Relaxed surfaces of PtNi2 (I4/mmm)

Miller indices refer to the conventional cell with roughly a = 2.7 Å, c = 30.9 Å. A slab's termination, or an adsorbate's site, needn't be the most stable one. Unless it was free, the lattice is the bulk crystal's, which may come from another functional.

A (109) slab (24 Ni and 12 Pt atoms, net moment 23 μB), relaxed in r2SCAN:
36
Lattice="2.6608 0 0 -1.3304 19.6808 0 0 0 21.0913" pbc="T T F"
Pt 0 4.174 7.117
Ni 1.33 1.88 7.239
Pt 1.33 6.601 7.184
Pt 0 9.004 7.356
Ni 1.33 19.457 7.474
Ni 1.33 11.19 7.579
Ni 0 13.25 7.623
Ni 1.33 15.323 7.627
Ni 0 17.39 7.585
Pt 0 2.614 9.318
Ni 1.33 0.357 9.399
Pt 1.33 5.085 9.449
Ni 1.33 17.974 9.518
Pt 0 7.529 9.608
Ni 1.33 9.708 9.594
Ni 0 11.76 9.562
Ni 1.33 13.846 9.566
Ni 0 15.909 9.573
Pt 0 1.076 11.484
Ni 1.33 12.376 11.519
Ni 0 14.439 11.525
Ni 1.33 16.526 11.529
Ni 0 18.578 11.498
Pt 1.33 3.52 11.643
Ni 0 10.312 11.574
Ni 1.33 8.248 11.693
Pt 0 5.991 11.773
Ni 1.33 10.896 13.507
Ni 0 12.962 13.464
Ni 1.33 15.036 13.469
Ni 0 17.096 13.513
Ni 0 8.829 13.618
Pt 1.33 19.282 13.736
Pt 1.33 2.004 13.907
Ni 1.33 6.725 13.852
Pt 0 4.431 13.974

A (109) slab with H2O added as an adsorbate (2 H, 48 Ni, 1 O and 24 Pt atoms, net moment 44.9 μB), relaxed in r2SCAN with the first 36 atoms held:
75
Lattice="5.3216 0 0 -1.3304 19.6808 0 0 0 21.0913" pbc="T T F"
Pt 0 4.174 5.867
Pt 2.661 4.174 5.867
Pt 1.33 6.601 5.934
Pt 3.991 6.601 5.934
Ni 1.33 1.88 5.989
Ni 3.991 1.88 5.989
Pt 0 9.004 6.106
Pt 2.661 9.004 6.106
Ni 1.33 19.457 6.224
Ni 3.991 19.457 6.224
Ni 1.33 11.19 6.329
Ni 3.991 11.19 6.329
Ni 0 17.39 6.335
Ni 2.661 17.39 6.335
Ni 0 13.25 6.373
Ni 2.661 13.25 6.373
Ni 1.33 15.323 6.377
Ni 3.991 15.323 6.377
Ni 1.33 0.357 8.149
Ni 3.991 0.357 8.149
Pt 0 2.614 8.068
Pt 2.661 2.614 8.068
Pt 1.33 5.085 8.199
Pt 3.991 5.085 8.199
Ni 1.33 9.708 8.344
Ni 3.991 9.708 8.344
Ni 0 11.76 8.312
Ni 2.661 11.76 8.312
Ni 1.33 13.846 8.316
Ni 3.991 13.846 8.316
Ni 0 15.909 8.323
Ni 2.661 15.909 8.323
Ni 1.33 17.974 8.268
Ni 3.991 17.974 8.268
Pt 0 7.529 8.358
Pt 2.661 7.529 8.358
Pt 0.002 1.082 10.238
Pt 2.662 1.081 10.238
Ni 0.002 18.582 10.249
Ni 2.663 18.583 10.249
Ni 0.002 10.319 10.322
Ni 2.66 10.319 10.321
Ni 1.332 12.382 10.268
Ni 3.992 12.385 10.269
Ni 0.001 14.446 10.274
Ni 2.662 14.446 10.276
Ni 1.332 16.531 10.281
Ni 3.992 16.531 10.281
Pt 1.332 3.532 10.39
Pt 3.992 3.531 10.386
Ni 3.991 8.259 10.429
Ni 1.332 8.253 10.454
Pt 0.007 6.01 10.556
Pt 2.652 6.01 10.56
Ni 0.005 12.969 12.215
Ni 2.66 12.971 12.215
Ni 1.331 15.041 12.221
Ni 3.994 15.04 12.22
Ni 1.336 10.905 12.253
Ni 3.99 10.912 12.254
Ni 0.002 17.095 12.264
Ni 2.663 17.095 12.264
Ni 2.681 8.845 12.355
Ni -0.014 8.857 12.353
Pt 1.333 19.278 12.491
Pt 3.995 19.28 12.491
Ni 4.03 6.73 12.559
Pt 1.334 1.995 12.664
Pt 3.995 1.991 12.664
Pt 0.002 4.406 12.724
Pt 2.667 4.401 12.729
Ni 1.311 6.748 12.72
O 1.442 6.8 14.791
H 1.855 5.921 14.878
H 0.532 6.673 15.092

A (109) slab with NH3 added as an adsorbate (3 H, 1 N, 48 Ni and 24 Pt atoms, net moment 44.8 μB), relaxed in r2SCAN with the first 36 atoms held:
76
Lattice="5.3216 0 0 -1.3304 19.6808 0 0 0 21.0913" pbc="T T F"
Pt 0 4.174 5.867
Pt 2.661 4.174 5.867
Pt 1.33 6.601 5.934
Pt 3.991 6.601 5.934
Ni 1.33 1.88 5.989
Ni 3.991 1.88 5.989
Pt 0 9.004 6.106
Pt 2.661 9.004 6.106
Ni 1.33 19.457 6.224
Ni 3.991 19.457 6.224
Ni 1.33 11.19 6.329
Ni 3.991 11.19 6.329
Ni 0 17.39 6.335
Ni 2.661 17.39 6.335
Ni 0 13.25 6.373
Ni 2.661 13.25 6.373
Ni 1.33 15.323 6.377
Ni 3.991 15.323 6.377
Ni 1.33 0.357 8.149
Ni 3.991 0.357 8.149
Pt 0 2.614 8.068
Pt 2.661 2.614 8.068
Pt 1.33 5.085 8.199
Pt 3.991 5.085 8.199
Ni 1.33 9.708 8.344
Ni 3.991 9.708 8.344
Ni 0 11.76 8.312
Ni 2.661 11.76 8.312
Ni 1.33 13.846 8.316
Ni 3.991 13.846 8.316
Ni 0 15.909 8.323
Ni 2.661 15.909 8.323
Ni 1.33 17.974 8.268
Ni 3.991 17.974 8.268
Pt 0 7.529 8.358
Pt 2.661 7.529 8.358
Pt 0.001 1.081 10.238
Pt 2.661 1.081 10.238
Ni 0 18.581 10.249
Ni 2.662 18.582 10.249
Ni 0.002 10.32 10.32
Ni 2.66 10.32 10.32
Ni 1.331 12.381 10.269
Ni 3.992 12.384 10.27
Ni 0.001 14.444 10.276
Ni 2.661 14.445 10.276
Ni 1.331 16.53 10.281
Ni 3.992 16.53 10.281
Pt 1.33 3.534 10.388
Pt 3.991 3.532 10.385
Ni 3.992 8.259 10.422
Ni 1.331 8.253 10.451
Pt 0.01 6.014 10.565
Pt 2.652 6.014 10.565
Ni 0.003 12.967 12.216
Ni 2.661 12.967 12.216
Ni 1.332 15.039 12.221
Ni 3.992 15.037 12.22
Ni -0.019 8.85 12.345
Ni 2.682 8.851 12.345
Ni 1.331 10.902 12.253
Ni 3.993 10.908 12.255
Ni 0.002 17.092 12.263
Ni 2.661 17.092 12.264
Pt 1.331 19.277 12.491
Pt 3.993 19.276 12.49
Ni 3.991 6.735 12.551
Pt 1.331 1.992 12.661
Pt 3.992 1.987 12.663
Pt -0.002 4.4 12.722
Pt 2.662 4.399 12.721
Ni 1.333 6.752 12.757
N 1.333 6.902 14.752
H 0.496 6.445 15.101
H 2.133 6.379 15.095
H 1.372 7.846 15.122
